Relaxed structures: Pm-3m TiIr3(100) on P63/mmc NiSb(10-10)

4 cells of TiIr3(100) on 3 of NiSb(10-10), with [010] along [1-210]; the film is strained by +1.9% and −0.4% in the plane and −0.6% along its normal. The learned potential PET-MAD placed the film on the substrate, for up to three pairs of terminations. DFT then relaxed up to 6 Å on each side of the interface, with the rest of the substrate held and the rest of the film rigid, and the same atoms of each slab alone.

The interface (36 Ir, 24 Ni, 24 Sb and 12 Ti atoms), relaxed in r2SCAN+rVV10:
96
Lattice="3.9148 0 0 0 15.3045 0 0 0 38.4" pbc="T T F"
Sb 0.001 1.274 7.412
Sb 0.001 6.376 7.412
Sb 0.001 11.477 7.412
Ni 1.956 0.03 8.572
Ni 1.958 2.518 8.571
Ni 1.956 5.131 8.572
Ni 1.958 7.62 8.571
Ni 1.956 10.233 8.572
Ni 1.958 12.722 8.571
Sb 3.914 3.825 9.496
Sb 3.914 8.927 9.496
Sb 3.914 14.028 9.496
Sb 1.957 1.275 10.772
Sb 1.957 6.377 10.772
Sb 1.957 11.478 10.772
Ni 0.001 2.559 11.846
Ni 3.914 5.094 11.845
Ni 0.001 7.66 11.846
Ni 3.914 10.195 11.845
Ni 0.001 12.762 11.846
Ni 3.914 15.297 11.845
Sb 1.957 3.826 12.966
Sb 1.957 8.928 12.966
Sb 1.957 14.029 12.966
Sb 0 1.275 14.096
Sb 0 6.377 14.096
Sb 0 11.478 14.096
Ni 1.958 5.09 15.138
Ni 1.958 7.663 15.139
Ni 1.958 0.004 15.245
Ni 1.958 12.748 15.245
Ni 1.958 2.532 15.306
Ni 1.958 10.221 15.305
Sb 0.001 3.825 16.284
Sb 0.001 8.927 16.284
Sb 0 14.028 16.273
Sb 1.961 6.375 17.33
Sb 1.96 1.492 17.735
Sb 1.96 11.259 17.736
Ni 0.002 0.056 18.426
Ni 0.004 5.101 18.414
Ni 0.004 7.65 18.413
Ni 0.002 12.695 18.426
Sb 1.959 14.028 19.318
Ni 0.005 2.393 19.46
Ni 0.005 10.357 19.46
Sb 1.961 4.292 19.673
Sb 1.962 8.455 19.674
Ir 1.963 2.474 21.513
Ir 1.963 6.373 21.491
Ir 1.963 10.273 21.513
Ti 0.006 0.613 21.568
Ti 0.006 12.134 21.568
Ti 0.005 4.405 21.699
Ti 0.005 8.342 21.699
Ir 1.963 14.025 21.75
Ir 0.005 2.515 23.408
Ir 1.963 4.447 23.416
Ir 0.005 6.373 23.382
Ir 1.963 8.3 23.416
Ir 0.005 10.232 23.408
Ir 1.963 0.654 23.464
Ir 1.963 12.092 23.464
Ir 0.006 14.026 23.496
Ir 1.963 6.373 25.345
Ti 0.005 0.636 25.405
Ir 1.963 2.551 25.38
Ti 0.005 4.459 25.389
Ti 0.005 8.288 25.389
Ir 1.963 10.196 25.38
Ti 0.005 12.111 25.405
Ir 1.963 14.026 25.404
Ir 1.962 0.634 27.266
Ir 0.006 2.547 27.26
Ir 1.962 4.46 27.266
Ir 0.006 6.373 27.26
Ir 1.962 8.287 27.266
Ir 0.006 10.2 27.26
Ir 1.962 12.113 27.266
Ir 0.006 14.026 27.26
Ti 0.008 0.637 29.184
Ir 1.961 2.545 29.199
Ti 0.008 4.463 29.184
Ir 1.961 6.372 29.199
Ti 0.008 8.289 29.184
Ir 1.961 10.198 29.199
Ti 0.008 12.115 29.184
Ir 1.961 14.024 29.199
Ir 1.968 0.632 30.994
Ir 0.006 2.551 30.979
Ir 1.968 4.458 30.994
Ir 0.006 6.377 30.979
Ir 1.968 8.285 30.994
Ir 0.006 10.203 30.979
Ir 1.968 12.111 30.994
Ir 0.006 14.029 30.979

The strained slab of Pm-3m TiIr3(100) alone (36 Ir and 12 Ti atoms), relaxed in r2SCAN+rVV10:
48
Lattice="3.9148 0 0 0 15.3045 0 0 0 23.04" pbc="T T F"
Ir 1.965 2.546 6.838
Ir 1.965 6.372 6.838
Ir 1.965 10.198 6.838
Ir 1.965 14.024 6.838
Ti 0.007 0.635 6.939
Ti 0.007 4.461 6.939
Ti 0.007 8.287 6.939
Ti 0.007 12.114 6.939
Ir 1.964 0.633 8.682
Ir 0.007 2.546 8.684
Ir 1.964 4.46 8.682
Ir 0.007 6.373 8.684
Ir 1.964 8.286 8.682
Ir 0.007 10.199 8.684
Ir 1.964 12.112 8.682
Ir 0.007 14.025 8.684
Ir 1.965 2.547 10.617
Ir 1.965 6.373 10.617
Ir 1.965 10.199 10.617
Ir 1.965 14.025 10.617
Ti 0.007 0.634 10.65
Ti 0.007 4.46 10.65
Ti 0.007 8.286 10.65
Ti 0.007 12.113 10.65
Ir 1.964 0.634 12.514
Ir 0.007 2.547 12.508
Ir 1.964 4.46 12.514
Ir 0.007 6.373 12.508
Ir 1.964 8.286 12.514
Ir 0.007 10.199 12.508
Ir 1.964 12.112 12.514
Ir 0.007 14.025 12.508
Ti 0.009 0.636 14.432
Ir 1.963 2.545 14.447
Ti 0.009 4.462 14.432
Ir 1.963 6.371 14.447
Ti 0.009 8.288 14.432
Ir 1.963 10.197 14.447
Ti 0.009 12.114 14.432
Ir 1.963 14.023 14.447
Ir 1.97 0.632 16.242
Ir 0.008 2.55 16.227
Ir 1.97 4.458 16.242
Ir 0.008 6.377 16.227
Ir 1.97 8.284 16.242
Ir 0.008 10.203 16.227
Ir 1.97 12.11 16.242
Ir 0.008 14.029 16.227

The interface (36 Ir, 24 Ni, 24 Sb and 12 Ti atoms), relaxed in r2SCAN+rVV10:
96
Lattice="3.9148 0 0 0 15.3045 0 0 0 38.4" pbc="T T F"
Sb 0.001 1.274 7.456
Sb 0.001 6.376 7.456
Sb 0.001 11.477 7.456
Ni 1.956 0.03 8.617
Ni 1.958 2.518 8.615
Ni 1.956 5.131 8.617
Ni 1.958 7.62 8.615
Ni 1.956 10.233 8.617
Ni 1.958 12.722 8.615
Sb 3.914 3.825 9.54
Sb 3.914 8.927 9.54
Sb 3.914 14.028 9.54
Sb 1.957 1.275 10.816
Sb 1.957 6.377 10.816
Sb 1.957 11.478 10.816
Ni 0.001 2.559 11.89
Ni 3.914 5.094 11.889
Ni 0.001 7.66 11.89
Ni 3.914 10.195 11.889
Ni 0.001 12.762 11.89
Ni 3.914 15.297 11.889
Sb 1.957 3.826 13.01
Sb 1.957 8.928 13.01
Sb 1.957 14.029 13.01
Sb 0 1.275 14.14
Sb 0 6.377 14.14
Sb 0 11.478 14.14
Ni 1.961 2.572 15.182
Ni 1.961 15.285 15.184
Ni 1.964 5.127 15.332
Ni 1.947 7.653 15.309
Ni 1.947 10.205 15.308
Ni 1.964 12.73 15.333
Sb 0.008 3.841 16.338
Sb 0.008 14.016 16.34
Sb 3.903 8.931 16.379
Sb 2.02 1.279 17.357
Sb 1.954 6.194 17.724
Sb 1.954 11.668 17.729
Ni 0.073 0.006 18.444
Ni 0.073 2.553 18.447
Ni 3.891 7.567 18.559
Ni 3.891 10.294 18.563
Sb 1.91 8.928 19.327
Ni 0.098 5.224 19.462
Ni 0.097 12.645 19.459
Sb 2.043 3.354 19.704
Sb 2.042 14.517 19.705
Ir 2.069 5.26 21.442
Ir 0.114 7.022 21.413
Ir 0.114 10.851 21.415
Ir 2.069 12.612 21.442
Ir 2.066 1.284 21.503
Ir 0.101 3.232 21.456
Ir 0.1 14.641 21.456
Ir 2.095 8.937 21.751
Ir 0.111 1.284 23.299
Ir 0.111 5.135 23.314
Ir 0.111 12.739 23.314
Ti 2.065 3.239 23.355
Ti 2.069 7.001 23.417
Ir 0.135 8.937 23.369
Ti 2.069 10.874 23.418
Ti 2.065 14.635 23.355
Ir 2.071 1.285 25.244
Ir 0.114 3.198 25.249
Ir 0.114 14.676 25.249
Ir 2.072 5.101 25.269
Ir 0.116 7.018 25.293
Ir 2.076 8.937 25.296
Ir 0.116 10.856 25.293
Ir 2.072 12.773 25.269
Ti 2.071 3.199 27.12
Ti 2.071 7.025 27.12
Ti 2.071 10.851 27.12
Ti 2.071 14.677 27.12
Ir 0.115 1.284 27.183
Ir 0.115 5.11 27.183
Ir 0.115 8.936 27.183
Ir 0.115 12.763 27.183
Ir 2.077 1.283 29.093
Ir 0.118 3.198 29.101
Ir 2.077 5.109 29.093
Ir 0.118 7.024 29.101
Ir 2.077 8.935 29.093
Ir 0.118 10.85 29.101
Ir 2.077 12.761 29.093
Ir 0.118 14.676 29.101
Ti 2.078 3.198 30.873
Ti 2.078 7.024 30.873
Ti 2.078 10.851 30.873
Ti 2.078 14.677 30.873
Ir 0.121 1.282 30.978
Ir 0.121 5.108 30.978
Ir 0.121 8.934 30.978
Ir 0.121 12.76 30.978

The strained slab of Pm-3m TiIr3(100) alone (36 Ir and 12 Ti atoms), relaxed in r2SCAN+rVV10:
48
Lattice="3.9148 0 0 0 15.3045 0 0 0 23.04" pbc="T T F"
Ir 2.087 1.289 6.807
Ir 0.129 3.204 6.787
Ir 2.087 5.115 6.807
Ir 0.129 7.03 6.787
Ir 2.087 8.941 6.807
Ir 0.129 10.856 6.787
Ir 2.087 12.768 6.807
Ir 0.129 14.682 6.787
Ir 0.129 1.29 8.609
Ti 2.086 3.203 8.602
Ir 0.129 5.116 8.609
Ti 2.086 7.029 8.602
Ir 0.129 8.942 8.609
Ti 2.086 10.855 8.602
Ir 0.129 12.768 8.609
Ti 2.086 14.682 8.602
Ir 2.086 1.29 10.54
Ir 0.128 3.203 10.532
Ir 2.086 5.116 10.54
Ir 0.128 7.029 10.532
Ir 2.086 8.942 10.54
Ir 0.128 10.855 10.532
Ir 2.086 12.768 10.54
Ir 0.128 14.681 10.532
Ir 0.128 1.289 12.446
Ti 2.084 3.204 12.383
Ir 0.128 5.115 12.446
Ti 2.084 7.03 12.383
Ir 0.128 8.941 12.446
Ti 2.084 10.856 12.383
Ir 0.128 12.768 12.446
Ti 2.084 14.682 12.383
Ir 2.09 1.288 14.357
Ir 0.131 3.203 14.365
Ir 2.09 5.114 14.357
Ir 0.131 7.029 14.365
Ir 2.09 8.94 14.357
Ir 0.131 10.855 14.365
Ir 2.09 12.766 14.357
Ir 0.131 14.681 14.365
Ti 2.091 3.203 16.137
Ti 2.091 7.029 16.137
Ti 2.091 10.856 16.137
Ti 2.091 14.682 16.137
Ir 0.134 1.287 16.241
Ir 0.134 5.113 16.241
Ir 0.134 8.939 16.241
Ir 0.134 12.765 16.241
